Relaxed structures from a DFT study of interstitial F in HfZrO4 (P21)

They can include metastable forms and reference structures, such as a clean host or a free molecule. Learned potentials proposed many of the starting structures, and made any amorphous part.

A periodic cell (FHf16O64Zr16, charge -1), relaxed in r2SCAN:
97
Lattice="-0.0046 0 10.5321 10.0993 0 5.2652 -0.0023 10.1551 5.266" pbc="T T T"
O 2.167 0.676 1.941
Zr 1.184 2.551 2.456
O 3.009 3.098 3.309
O 0.167 1.296 3.845
O 5.26 1.241 3.874
O 0.207 6.398 3.855
O 0.119 3.797 4.133
O 2.822 5.821 4.495
O 7.899 0.711 4.582
O 2.85 0.754 4.569
Hf 3.895 2.527 5.089
Hf 1.156 0.079 5.42
Hf 1.155 5.088 5.424
O 7.205 3.238 5.932
O 2.204 3.296 5.931
O 2.224 8.352 5.982
O 4.878 6.333 6.422
O 4.855 1.237 6.462
O 9.932 1.253 6.457
O 4.872 3.795 6.645
O 2.172 5.791 7.143
O 7.216 0.696 7.195
O 2.156 0.762 7.198
O 7.244 5.765 7.183
Zr 6.24 2.533 7.717
Zr 1.195 2.566 7.739
Zr 1.197 7.623 7.742
Zr 6.228 7.599 7.766
Zr 3.876 5.065 8.022
Zr 3.865 0.011 8.059
Zr 8.967 5.079 8.06
Zr 3.866 10.124 8.113
O 2.929 3.213 8.574
O 7.914 3.252 8.616
O 7.933 8.333 8.619
O 2.885 8.274 8.654
O 0.18 1.293 9.127
O 5.246 1.254 9.131
O 5.209 6.312 9.083
O 0.198 6.362 9.144
O 0.223 3.831 9.345
O 5.263 3.793 9.306
O 0.194 8.912 9.345
O 5.217 8.84 9.393
O 7.901 0.716 9.838
O 2.866 0.752 9.841
O 2.823 5.716 9.758
O 7.927 5.838 9.809
Hf 3.907 2.527 10.347
Hf 8.891 2.523 10.376
Hf 8.952 7.635 10.358
Hf 3.756 7.49 10.492
Hf 1.204 0.003 10.707
Hf 1.195 5.029 10.742
Hf 6.275 5.054 10.651
Hf 6.21 10.106 10.704
O 2.195 3.217 11.171
O 7.234 3.258 11.242
O 2.199 8.574 11.22
O 7.287 8.361 11.253
O 5.049 6.34 11.649
O 4.858 1.262 11.741
O 9.885 1.299 11.746
O 9.912 6.356 11.726
O 4.848 3.817 11.905
O 9.939 8.883 11.939
O 9.925 3.825 11.956
O 4.87 8.844 11.998
O 2.651 6.396 12.113
O 7.272 5.753 12.45
O 7.207 0.713 12.459
Zr 6.204 2.552 13.009
F 1.514 4.7 12.951
Zr 6.256 7.58 12.996
Zr 1.214 7.71 12.961
Zr 8.905 0.024 13.346
Zr 3.786 5.064 13.278
Zr 8.947 5.088 13.339
Zr 8.919 10.149 13.32
O 7.951 3.236 13.871
O 7.965 8.306 13.887
O 2.851 8.421 13.943
O 5.184 6.324 14.336
O 5.26 3.812 14.574
O 0.188 8.923 14.605
O 5.255 8.864 14.626
O 7.904 5.829 15.11
Hf 8.915 2.527 15.62
Hf 3.88 7.609 15.614
Hf 8.94 7.625 15.637
Hf 6.234 5.061 15.948
Hf 6.222 10.136 15.986
O 7.258 8.346 16.511
O 9.995 6.353 17.013
O 9.775 3.743 17.132
O 4.873 8.87 17.233
O 9.901 8.91 17.202

A periodic cell (FHf16O64Zr16, charge +1), relaxed in r2SCAN:
97
Lattice="-0.0046 0 10.5321 10.0993 0 5.2652 -0.0023 10.1551 5.266" pbc="T T T"
O 2.135 0.643 1.95
Zr 1.148 2.48 2.531
O 2.954 3.077 3.295
O 0.225 6.351 3.82
O 5.242 1.214 3.855
O 0.164 1.258 3.856
O 0.218 3.79 4.05
O 2.847 0.701 4.572
O 7.887 0.714 4.575
O 2.892 5.725 4.561
Hf 3.885 2.481 5.093
Hf 1.156 0.006 5.418
Hf 1.187 5.065 5.423
O 2.209 3.243 5.947
O 7.256 3.251 5.945
O 2.198 8.32 5.96
O 4.853 1.225 6.457
O 9.909 1.251 6.471
O 4.861 6.309 6.464
O 4.874 3.776 6.645
O 2.132 0.688 7.195
O 7.199 0.667 7.176
O 2.152 5.751 7.189
O 7.245 5.759 7.174
Zr 1.189 2.523 7.705
Zr 6.266 2.52 7.692
Zr 1.182 7.618 7.707
Zr 6.218 7.58 7.75
Zr 3.866 5.044 8.041
Zr 8.96 5.062 8.035
Zr 3.858 10.101 8.077
O 2.9 3.213 8.631
O 7.981 3.22 8.574
O 2.884 8.256 8.626
O 7.932 8.307 8.602
O 5.25 1.236 9.114
O 0.186 1.264 9.134
O 0.159 6.34 9.088
O 5.207 6.294 9.115
O 0.188 3.778 9.284
O 5.3 3.767 9.274
O 0.182 8.874 9.319
O 5.213 8.824 9.358
O 2.871 0.716 9.835
O 7.898 0.706 9.83
O 7.928 5.788 9.802
O 2.818 5.746 9.869
Hf 4.011 2.449 10.281
Hf 8.915 2.523 10.355
Hf 3.816 7.552 10.42
Hf 8.914 7.599 10.358
Hf 1.045 5.086 10.539
Hf 6.247 5.049 10.655
Hf 6.2 10.102 10.688
F 2.138 2.985 11.099
O 7.24 3.238 11.213
O 7.25 8.323 11.23
O 2.163 8.433 11.229
O 4.859 1.204 11.716
O 9.892 1.281 11.73
O 4.946 6.296 11.693
O 9.907 6.331 11.702
O 4.84 3.738 11.867
O 9.922 3.798 11.902
O 4.841 8.83 11.944
O 9.91 8.87 11.917
O 7.189 0.662 12.441
O 2.091 4.989 12.377
O 7.218 5.734 12.435
O 2.551 6.353 12.502
Zr 6.232 2.483 12.978
Zr 6.216 7.581 12.982
Zr 1.084 7.786 13.032
Zr 8.884 0.029 13.343
Zr 8.897 5.049 13.276
Zr 3.845 10.121 13.321
Zr 8.895 10.12 13.312
Zr 3.951 4.959 13.364
O 7.95 3.182 13.841
O 7.931 8.286 13.869
O 2.83 8.377 13.926
O 5.271 6.32 14.41
O 5.275 3.765 14.577
O 5.224 8.85 14.587
O 0.153 8.912 14.609
O 7.94 5.761 15.103
Hf 8.918 2.5 15.615
Hf 3.873 7.571 15.618
Hf 8.904 7.608 15.611
Hf 6.239 5.064 15.968
Hf 1.188 10.145 15.973
Hf 6.229 10.084 15.957
O 7.22 8.295 16.481
O 9.999 6.373 16.981
O 9.95 3.772 17.133
O 4.855 8.835 17.206
O 9.834 8.927 17.169

A periodic cell (FHf16O64Zr16, charge +3), relaxed in r2SCAN:
97
Lattice="-0.0046 0 10.5321 10.0993 0 5.2652 -0.0023 10.1551 5.266" pbc="T T T"
F 2.126 0.198 1.868
Zr 0.869 2.666 2.408
O 2.791 1.827 3.193
O 2.755 3.219 3.525
O 0.178 1.275 3.842
O 5.248 1.284 3.944
O 0.199 6.362 3.873
O 0.177 3.851 4.033
O 2.771 1.002 4.46
O 2.884 5.719 4.512
O 7.928 0.699 4.56
Hf 4.036 2.671 5.316
Hf 6.247 0.01 5.453
Hf 1.186 5.11 5.452
O 7.182 3.21 5.92
O 2.135 8.217 5.851
O 2.268 3.34 6.024
O 9.964 1.289 6.449
O 4.858 6.325 6.437
O 4.855 1.274 6.513
O 4.921 3.831 6.744
O 2.19 0.732 7.055
O 7.215 0.703 7.19
O 2.164 5.815 7.184
O 7.209 5.772 7.157
Zr 1.179 2.55 7.718
Zr 1.196 7.643 7.698
Zr 6.262 7.574 7.698
Zr 6.275 2.538 7.797
Zr 4.076 10.059 8.025
Zr 3.851 5.101 8.09
Zr 8.902 5.163 8.081
O 7.982 3.255 8.587
O 7.954 8.275 8.575
O 2.92 8.362 8.609
O 2.857 3.264 8.664
O 0.166 1.244 9.08
O 5.204 1.269 9.145
O 0.198 6.345 9.108
O 5.225 6.353 9.124
O 0.189 3.793 9.304
O 0.185 8.887 9.295
O 5.275 8.902 9.294
O 5.231 3.804 9.36
O 2.804 0.717 9.82
O 7.889 0.755 9.818
O 2.842 5.824 9.843
O 7.884 5.812 9.823
Hf 3.863 7.622 10.349
Hf 3.842 2.53 10.361
Hf 8.894 2.559 10.369
Hf 8.918 7.611 10.356
Hf 1.149 5.083 10.659
Hf 6.216 5.076 10.696
Hf 1.021 10.127 10.733
O 7.216 3.263 11.227
O 2.195 8.405 11.196
O 7.242 8.356 11.211
O 2.145 3.182 11.353
O 4.796 1.238 11.742
O 9.846 1.272 11.73
O 4.843 6.357 11.727
O 9.887 6.352 11.736
O 9.93 3.806 11.898
O 4.859 8.901 11.895
O 9.9 8.896 11.879
O 4.812 3.787 11.96
O 2.143 5.737 12.44
O 7.189 5.777 12.446
O 7.126 0.677 12.466
Zr 6.212 2.537 13
Zr 1.185 7.599 12.966
Zr 6.239 7.645 12.974
Zr 8.921 5.094 13.298
Zr 3.93 5.177 13.268
Zr 3.854 10.14 13.328
Zr 8.903 10.13 13.312
O 7.919 3.237 13.848
O 2.9 8.285 13.824
O 7.943 8.323 13.853
O 5.257 6.368 14.371
O 0.169 8.87 14.523
O 5.187 3.845 14.594
O 5.227 8.891 14.57
O 7.919 5.801 15.079
Hf 8.875 2.534 15.564
Hf 3.867 7.568 15.597
Hf 8.917 7.596 15.594
Hf 1.102 10.083 15.831
Hf 6.255 5.084 15.945
Hf 6.219 10.146 15.924
O 7.249 8.35 16.467
O 9.921 6.369 16.981
O 9.762 3.874 17.111
O 4.87 8.844 17.158
O 9.899 8.896 17.158
Zr 8.857 10.145 18.569

A periodic cell (FHf16O64Zr16, atomic moments summing to 0.9 μB), relaxed in r2SCAN:
97
Lattice="-0.0046 0 10.5321 10.0993 0 5.2652 -0.0023 10.1551 5.266" pbc="T T T"
O 2.145 0.641 1.956
Zr 1.167 2.556 2.487
O 2.996 2.998 3.3
O 0.218 6.366 3.828
O 5.259 1.207 3.863
O 0.178 1.301 3.85
O 0.199 3.808 4.048
O 2.855 5.758 4.539
O 2.867 0.688 4.588
O 7.896 0.69 4.58
Hf 3.896 2.484 5.092
Hf 1.151 0.047 5.415
Hf 1.176 5.077 5.42
O 7.215 3.234 5.914
O 2.201 3.255 5.928
O 2.208 8.32 5.98
O 4.865 1.217 6.459
O 9.926 1.255 6.465
O 4.855 6.31 6.452
O 4.861 3.78 6.632
O 2.147 0.727 7.193
O 7.216 0.677 7.178
O 2.148 5.746 7.193
O 7.229 5.745 7.17
Zr 1.189 2.537 7.707
Zr 6.268 2.526 7.675
Zr 1.186 7.621 7.724
Zr 6.211 7.574 7.765
Zr 3.865 5.041 8.038
Zr 8.955 5.076 8.033
Zr 3.852 10.092 8.103
O 2.92 3.199 8.607
O 7.966 3.228 8.58
O 2.886 8.224 8.65
O 7.929 8.305 8.606
O 5.265 1.24 9.115
O 0.187 1.271 9.125
O 5.199 6.282 9.104
O 0.173 6.354 9.121
O 0.2 3.793 9.298
O 5.307 3.763 9.255
O 0.187 8.903 9.319
O 5.207 8.807 9.387
O 2.895 0.702 9.83
O 7.914 0.706 9.837
O 7.929 5.802 9.798
O 2.826 5.679 9.885
Hf 4.019 2.445 10.27
Hf 8.914 2.529 10.351
Hf 8.931 7.616 10.358
Hf 3.775 7.496 10.491
Hf 6.266 5.036 10.641
Hf 1.066 5.056 10.638
Hf 6.205 10.082 10.692
F 2.079 2.862 11.002
O 7.224 3.223 11.213
O 7.265 8.323 11.241
O 2.154 8.503 11.205
O 4.865 1.209 11.72
O 9.883 1.292 11.738
O 5.024 6.291 11.667
O 9.908 6.341 11.713
O 4.797 3.743 11.837
O 9.914 3.806 11.903
O 9.919 8.877 11.922
O 4.848 8.812 11.978
O 7.248 5.717 12.437
O 2.727 6.548 12.391
O 7.195 0.674 12.456
O 1.915 4.685 12.486
Zr 6.205 2.506 12.983
Zr 6.235 7.557 12.998
Zr 1.138 7.747 13.008
Zr 8.895 0.018 13.341
Zr 3.814 4.977 13.289
Zr 8.92 5.06 13.304
Zr 3.857 10.133 13.318
Zr 8.92 10.146 13.309
O 7.946 3.191 13.84
O 7.944 8.299 13.873
O 2.817 8.432 13.968
O 5.227 6.324 14.387
O 5.252 3.783 14.549
O 0.168 8.912 14.607
O 5.238 8.856 14.604
O 7.918 5.79 15.1
Hf 8.904 2.495 15.604
Hf 3.884 7.583 15.615
Hf 8.916 7.624 15.61
Hf 6.213 5.064 15.934
Hf 1.206 10.146 15.976
Hf 6.244 10.088 15.974
O 7.233 8.303 16.496
O 9.989 6.371 16.996
O 9.827 3.756 17.098
O 4.863 8.836 17.223
O 9.858 8.918 17.177

A periodic cell (FHf16O64Zr16, charge +2, atomic moments summing to 0.9 μB), relaxed in r2SCAN:
97
Lattice="-0.0046 0 10.5321 10.0993 0 5.2652 -0.0023 10.1551 5.266" pbc="T T T"
O 2.149 0.682 1.924
Zr 1.148 2.476 2.531
O 2.94 3.134 3.301
O 5.226 1.217 3.841
O 0.22 6.351 3.822
O 0.174 1.244 3.856
O 0.225 3.793 4.043
O 2.839 0.698 4.564
O 7.876 0.727 4.56
O 2.901 5.727 4.572
Hf 3.879 2.473 5.098
Hf 1.172 5.056 5.44
O 2.216 3.247 5.956
O 7.272 3.254 5.962
O 2.199 8.334 5.97
O 4.852 1.229 6.453
O 9.906 1.258 6.471
O 4.857 6.307 6.473
O 4.881 3.774 6.656
O 2.125 0.661 7.184
O 7.196 0.66 7.172
O 2.155 5.76 7.183
O 7.252 5.772 7.179
Zr 1.188 2.506 7.7
Zr 6.267 2.514 7.697
Zr 1.177 7.619 7.702
Zr 6.222 7.591 7.743
Zr 3.869 5.042 8.04
Zr 8.952 5.058 8.041
Zr 3.86 10.114 8.052
O 2.887 3.229 8.633
O 7.988 3.217 8.57
O 2.875 8.285 8.624
O 7.936 8.308 8.596
O 5.239 1.233 9.104
O 0.184 1.26 9.132
O 0.144 6.327 9.066
O 5.204 6.301 9.126
O 0.177 3.767 9.264
O 5.292 3.766 9.282
O 5.23 8.842 9.328
O 0.18 8.857 9.318
O 2.853 0.734 9.816
O 7.893 0.709 9.818
O 7.917 5.785 9.808
O 2.797 5.777 9.873
Hf 4.001 2.443 10.273
Hf 8.917 2.517 10.349
Hf 3.855 7.588 10.368
Hf 8.9 7.595 10.358
Hf 1.013 5.096 10.491
Hf 6.234 5.049 10.659
Hf 1.151 10.133 10.679
Hf 6.201 10.113 10.686
F 2.156 3.05 11.112
O 7.255 3.25 11.212
O 7.232 8.316 11.226
O 2.167 8.342 11.251
O 4.863 1.199 11.697
O 9.898 1.272 11.719
O 4.867 6.284 11.722
O 9.894 6.326 11.701
O 4.866 3.718 11.879
O 9.927 3.79 11.899
O 4.833 8.834 11.921
O 9.905 8.867 11.919
O 2.223 5.045 12.283
O 7.189 0.649 12.427
O 7.175 5.739 12.442
O 2.52 6.28 12.783
Zr 6.257 2.451 12.97
Zr 6.211 7.599 12.98
Zr 1.042 7.821 13.05
Zr 8.882 0.033 13.34
Zr 8.871 5.038 13.258
Zr 3.837 10.115 13.316
Zr 8.892 10.12 13.312
Zr 4.088 4.928 13.392
O 7.952 3.176 13.833
O 7.922 8.285 13.87
O 2.813 8.373 13.936
O 5.299 6.316 14.433
O 5.303 3.748 14.6
O 5.212 8.849 14.571
O 0.137 8.918 14.611
O 7.958 5.739 15.109
Hf 8.916 2.498 15.613
Hf 3.873 7.585 15.631
Hf 8.896 7.597 15.606
Hf 6.228 10.076 15.94
Hf 6.257 5.062 15.996
Hf 1.181 10.149 15.972
O 7.213 8.284 16.472
O 10.036 6.373 16.985
O 9.977 3.793 17.137
O 4.851 8.834 17.193
O 9.821 8.924 17.162

A periodic cell (FHf16O64Zr16, charge +3), relaxed in r2SCAN:
97
Lattice="-0.0046 0 10.5321 10.0993 0 5.2652 -0.0023 10.1551 5.266" pbc="T T T"
O 2.15 0.707 1.908
Zr 1.2 2.502 2.493
Zr 3.838 0.038 2.803
O 2.861 3.269 3.349
O 0.129 1.275 3.848
O 5.211 1.298 3.879
O 0.201 6.361 3.895
O 0.153 3.831 4.083
O 2.802 0.775 4.553
O 7.868 0.807 4.55
O 2.889 5.813 4.609
Hf 3.818 2.515 5.098
Hf 1.139 0.029 5.433
Hf 6.202 0.054 5.447
Hf 1.18 5.104 5.444
O 7.3 3.567 5.823
O 2.192 3.3 5.969
O 2.137 8.332 5.993
O 9.899 1.244 6.442
O 4.844 1.321 6.493
O 4.718 6.431 6.564
O 4.888 3.842 6.707
O 2.134 0.716 7.174
O 7.214 0.844 7.154
O 2.075 5.75 7.248
F 7.06 5.81 7.264
Zr 1.207 2.559 7.714
Zr 1.138 7.608 7.78
Zr 6.124 7.741 7.816
Zr 6.148 2.526 7.877
Zr 8.882 0.009 8.04
Zr 3.819 0.027 8.072
Zr 3.794 5.105 8.144
Zr 8.994 5.062 8.143
O 2.921 3.221 8.61
O 7.892 3.298 8.571
O 2.861 8.338 8.622
O 7.885 8.343 8.631
O 0.181 1.272 9.116
O 5.202 1.282 9.16
O 0.007 6.35 9.17
O 5.201 6.38 9.166
O 0.27 3.81 9.284
O 0.171 8.912 9.34
O 5.209 8.933 9.344
O 5.211 3.838 9.395
O 2.829 0.735 9.85
O 7.849 0.753 9.811
O 7.876 5.836 9.809
O 2.783 5.86 9.856
Hf 3.844 2.547 10.412
Hf 8.892 2.53 10.362
Hf 8.894 7.635 10.383
Hf 3.83 7.656 10.388
Hf 1.142 5.082 10.732
Hf 6.202 5.106 10.735
O 2.21 3.33 11.249
O 7.252 3.318 11.24
O 2.143 8.376 11.246
O 7.239 8.431 11.271
O 4.849 1.294 11.744
O 9.873 1.287 11.726
O 9.874 6.346 11.723
O 4.823 6.379 11.755
O 9.919 3.808 11.905
O 4.824 8.934 11.924
O 4.875 3.834 11.977
O 9.884 8.871 11.963
O 7.176 0.696 12.446
O 2.1 5.822 12.472
O 7.2 5.825 12.514
Zr 6.231 2.542 13.002
Zr 1.139 7.659 13.008
Zr 6.188 7.678 12.989
Zr 8.933 5.03 13.219
Zr 8.872 0.02 13.335
Zr 3.801 5.097 13.297
O 7.974 3.225 13.845
O 7.889 8.304 13.943
O 2.833 8.352 13.895
O 5.196 6.394 14.418
O 5.165 3.823 14.621
O 0.137 8.897 14.6
O 5.2 8.916 14.59
O 7.739 5.642 15.246
Hf 9.055 2.49 15.537
Hf 3.801 7.691 15.633
Hf 8.938 7.725 15.682
Hf 5.805 5.162 15.952
Hf 1.157 10.125 15.973
Hf 6.194 10.147 15.975
O 8.309 4.614 16.171
O 7.182 8.298 16.534
O 9.809 6.358 17.036
O 4.812 8.937 17.202
O 9.859 8.912 17.189
O 9.991 3.763 17.266

A periodic cell (FHf16O64Zr16, charge +2, atomic moments summing to 0.9 μB), relaxed in r2SCAN:
97
Lattice="-0.0046 0 10.5321 10.0993 0 5.2652 -0.0023 10.1551 5.266" pbc="T T T"
O 2.121 0.73 1.92
Zr 1.198 2.579 2.443
Zr 3.816 0.03 2.804
O 2.924 3.25 3.328
O 0.201 1.278 3.843
O 5.179 1.276 3.923
O 0.113 6.368 3.892
O 0.234 3.839 4.04
O 2.818 0.76 4.586
O 7.857 0.797 4.567
O 2.821 5.851 4.565
Hf 3.838 2.565 5.141
Hf 1.139 5.114 5.444
Hf 6.194 0.021 5.45
O 2.201 3.335 5.982
O 7.244 3.317 5.968
O 2.166 8.383 5.974
O 4.838 1.325 6.499
O 9.881 1.302 6.46
O 4.824 6.387 6.454
O 4.866 3.852 6.694
O 2.142 0.73 7.19
O 7.17 0.716 7.203
O 2.102 5.833 7.191
O 7.188 5.82 7.195
Zr 6.228 2.577 7.728
Zr 1.134 7.666 7.733
Zr 6.212 7.685 7.715
Zr 1.202 2.546 7.755
Zr 8.883 0.003 8.049
Zr 3.804 5.119 8.023
Zr 3.835 0.08 8.092
Zr 8.894 5.093 8.05
O 7.961 3.219 8.615
O 2.899 3.273 8.617
O 2.829 8.37 8.619
O 7.9 8.38 8.63
O 0.16 1.3 9.137
O 5.144 6.427 9.085
O 5.245 1.329 9.175
O 0.196 6.366 9.159
O 0.173 3.843 9.339
O 0.155 8.899 9.33
O 5.201 8.925 9.336
O 5.247 3.881 9.351
O 7.939 0.653 9.834
O 2.829 0.808 9.848
O 7.77 5.934 9.812
O 2.853 5.841 9.851
Hf 9.078 2.461 10.28
Hf 3.883 2.579 10.384
Hf 3.805 7.694 10.355
Hf 8.882 7.668 10.37
Hf 6.013 5.289 10.582
Hf 1.148 0.034 10.7
Hf 6.202 0.038 10.721
Hf 1.17 5.123 10.729
Hf 1.16 10.134 10.709
O 7.621 3.929 11.092
O 7.182 2.621 11.216
O 2.143 8.361 11.249
O 2.233 3.346 11.254
O 7.187 8.367 11.257
O 9.904 1.262 11.738
O 4.805 1.325 11.792
O 9.804 6.347 11.76
O 4.823 6.46 11.756
O 9.88 8.905 11.918
O 4.803 8.97 11.945
O 9.972 3.803 11.961
O 5.016 3.899 11.952
O 7.136 0.665 12.522
O 2.134 5.816 12.479
F 7.175 5.891 12.48
Zr 1.146 7.643 13.033
Zr 6.131 7.773 13.057
Zr 6.128 2.516 13.171
Zr 8.918 0.025 13.341
Zr 3.837 5.106 13.348
Zr 9.002 5.074 13.385
O 7.902 3.292 13.817
O 7.911 8.309 13.858
O 2.861 8.377 13.886
O 5.22 6.384 14.378
O 5.21 3.84 14.649
O 0.16 8.92 14.602
O 5.213 8.947 14.606
O 7.885 5.82 15.059
Hf 8.9 2.556 15.639
Hf 3.828 7.65 15.636
Hf 8.891 7.635 15.633
Hf 6.204 5.123 15.985
O 7.205 8.366 16.486
O 9.87 6.366 17.013
O 9.911 3.834 17.198
O 4.829 8.933 17.195
O 9.879 8.891 17.218

A periodic cell (FHf16O64Zr16, charge +1), relaxed in r2SCAN:
97
Lattice="-0.0046 0 10.5321 10.0993 0 5.2652 -0.0023 10.1551 5.266" pbc="T T T"
O 2.102 0.691 1.916
Zr 1.167 2.576 2.447
Zr 3.833 0.049 2.784
O 2.867 3.285 3.331
O 0.145 1.312 3.847
O 5.19 1.326 3.83
O 0.183 6.368 3.848
O 0.183 3.839 4.043
O 7.841 0.804 4.539
O 2.822 0.783 4.551
O 2.862 5.809 4.589
Hf 3.843 2.595 5.075
Hf 1.149 0.038 5.406
Hf 6.21 0.041 5.386
Hf 1.166 5.098 5.433
O 2.115 8.268 5.944
O 2.164 3.281 5.997
O 7.227 3.316 5.955
O 4.836 1.314 6.413
O 4.844 6.425 6.444
O 9.835 1.319 6.467
O 4.835 3.865 6.679
O 7.14 0.726 7.191
O 2.14 0.753 7.2
O 2.142 5.785 7.198
O 7.193 5.848 7.169
Zr 1.066 2.512 7.704
Zr 6.205 2.579 7.717
Zr 1.171 7.641 7.728
Zr 6.22 7.708 7.686
Zr 8.909 5.123 8.032
Zr 3.926 5.255 8.003
Zr 8.872 0.051 8.059
O 7.912 3.292 8.58
F 2.873 3.42 8.558
O 2.892 8.337 8.579
O 7.917 8.345 8.6
O 0.039 1.272 9.073
O 5.05 1.36 9.107
O 0.176 6.382 9.134
O 5.26 6.446 9.113
O 0.235 3.817 9.302
O 5.215 3.924 9.306
O 0.177 8.932 9.316
O 5.222 8.953 9.285
O 2.826 0.045 9.725
O 7.83 0.813 9.798
O 7.913 5.834 9.817
O 2.867 5.852 9.802
O 2.435 1.435 9.913
Hf 8.891 2.595 10.328
Hf 3.866 7.657 10.339
Hf 8.912 7.622 10.351
Hf 3.988 2.732 10.477
Hf 6.162 0.06 10.657
Hf 1.171 5.139 10.692
Hf 6.244 5.151 10.698
O 7.204 3.309 11.203
O 2.259 3.431 11.246
O 2.198 8.427 11.206
O 7.241 8.39 11.201
O 4.8 1.347 11.706
O 9.877 1.315 11.706
O 4.85 6.392 11.715
O 9.895 6.369 11.729
O 9.868 3.83 11.912
O 4.877 8.903 11.861
O 9.869 8.917 11.928
O 4.901 3.894 11.978
O 7.149 0.744 12.43
O 2.136 5.838 12.432
O 7.22 5.83 12.439
Zr 6.239 2.592 13.029
Zr 1.157 7.653 12.982
Zr 6.238 7.655 12.981
Zr 3.894 10.13 13.166
Zr 8.844 0.008 13.288
Zr 8.922 5.132 13.325
Zr 3.835 5.162 13.338
O 2.971 8.176 13.756
O 7.932 3.31 13.868
O 7.943 8.349 13.859
O 5.237 6.392 14.396
O 5.269 8.943 14.52
O 5.223 3.855 14.605
O 0.158 8.893 14.573
O 7.895 5.852 15.09
Hf 8.905 2.58 15.609
Hf 3.844 7.678 15.579
Hf 8.91 7.664 15.618
Hf 6.217 5.122 15.948
Hf 1.043 10.114 16.006
O 7.233 8.441 16.47
O 9.887 6.398 16.989
O 4.819 8.958 17.139
O 9.92 3.851 17.165
O 9.898 8.932 17.172

A periodic cell (FHf16O64Zr16, charge -1), relaxed in r2SCAN:
97
Lattice="-0.0046 0 10.5321 10.0993 0 5.2652 -0.0023 10.1551 5.266" pbc="T T T"
O 2.102 0.743 1.938
Zr 1.124 2.601 2.454
O 2.834 3.246 3.347
O 0.12 1.349 3.853
O 5.167 1.307 3.861
O 0.138 6.446 3.854
O 0.211 3.917 4.076
O 2.941 0.477 4.525
O 7.841 0.776 4.559
Hf 3.709 2.406 5.065
Hf 6.151 0.043 5.424
Hf 1.105 5.286 5.398
Hf 1.171 0.115 5.489
O 1.816 2.13 5.794
F 2.875 4.156 5.943
O 2.163 8.438 5.936
O 7.261 3.29 5.964
O 4.81 6.356 6.414
O 4.756 1.303 6.491
O 9.855 1.331 6.468
O 5.052 3.874 6.81
O 7.15 0.716 7.175
O 7.209 5.845 7.16
O 2.077 5.949 7.191
O 1.952 0.352 7.414
Zr 1.134 2.441 7.733
Zr 6.196 7.635 7.703
Zr 1.137 7.722 7.739
Zr 6.253 2.564 7.795
Zr 3.8 5.093 7.969
Zr 3.843 10.148 7.998
Zr 3.838 0.013 8.08
Zr 8.877 0.059 8.069
Zr 8.897 5.164 8.052
O 2.862 3.202 8.488
O 2.91 8.276 8.533
O 7.945 3.322 8.63
O 7.904 8.331 8.582
O 5.197 1.305 9.146
O 0.149 6.417 9.122
O 5.197 6.352 9.073
O 0.121 1.307 9.153
O 0.157 3.86 9.331
O 5.248 8.901 9.291
O 0.166 8.981 9.325
O 5.193 3.83 9.385
O 7.845 0.83 9.815
O 2.835 5.789 9.798
O 7.866 5.868 9.828
O 2.82 0.784 9.856
Hf 3.846 7.629 10.31
Hf 8.867 7.696 10.345
Hf 3.837 2.575 10.358
Hf 8.96 2.614 10.382
Hf 1.126 0.055 10.695
Hf 6.199 0.053 10.69
Hf 1.146 5.134 10.685
Hf 6.194 5.106 10.689
O 2.154 3.308 11.201
O 2.147 8.303 11.164
O 7.193 8.402 11.212
O 7.266 3.335 11.252
O 4.804 1.319 11.718
O 4.824 6.376 11.703
O 9.829 6.435 11.723
O 9.678 1.284 11.814
O 10.051 3.881 11.919
O 4.822 8.915 11.905
O 9.86 8.963 11.91
O 4.842 3.844 11.961
O 2.124 5.801 12.43
O 7.092 0.71 12.483
O 7.182 5.824 12.452
Zr 6.184 2.584 13.021
Zr 1.188 7.717 12.96
Zr 6.198 7.654 12.982
Zr 8.844 0.028 13.323
Zr 3.829 5.12 13.341
Zr 8.9 5.124 13.332
O 2.924 8.322 13.844
O 7.912 3.29 13.858
O 7.913 8.364 13.861
O 5.2 6.375 14.375
O 5.169 3.827 14.632
O 0.147 8.946 14.588
O 5.227 8.931 14.574
O 2.733 6.008 14.982
O 7.883 5.839 15.089
Hf 8.9 2.591 15.622
Hf 3.841 7.66 15.602
Hf 8.914 7.675 15.624
Hf 6.197 5.062 15.962
O 7.225 8.409 16.471
O 9.882 6.404 16.992
O 9.881 3.871 17.198
O 4.841 8.9 17.155
O 9.868 8.924 17.17
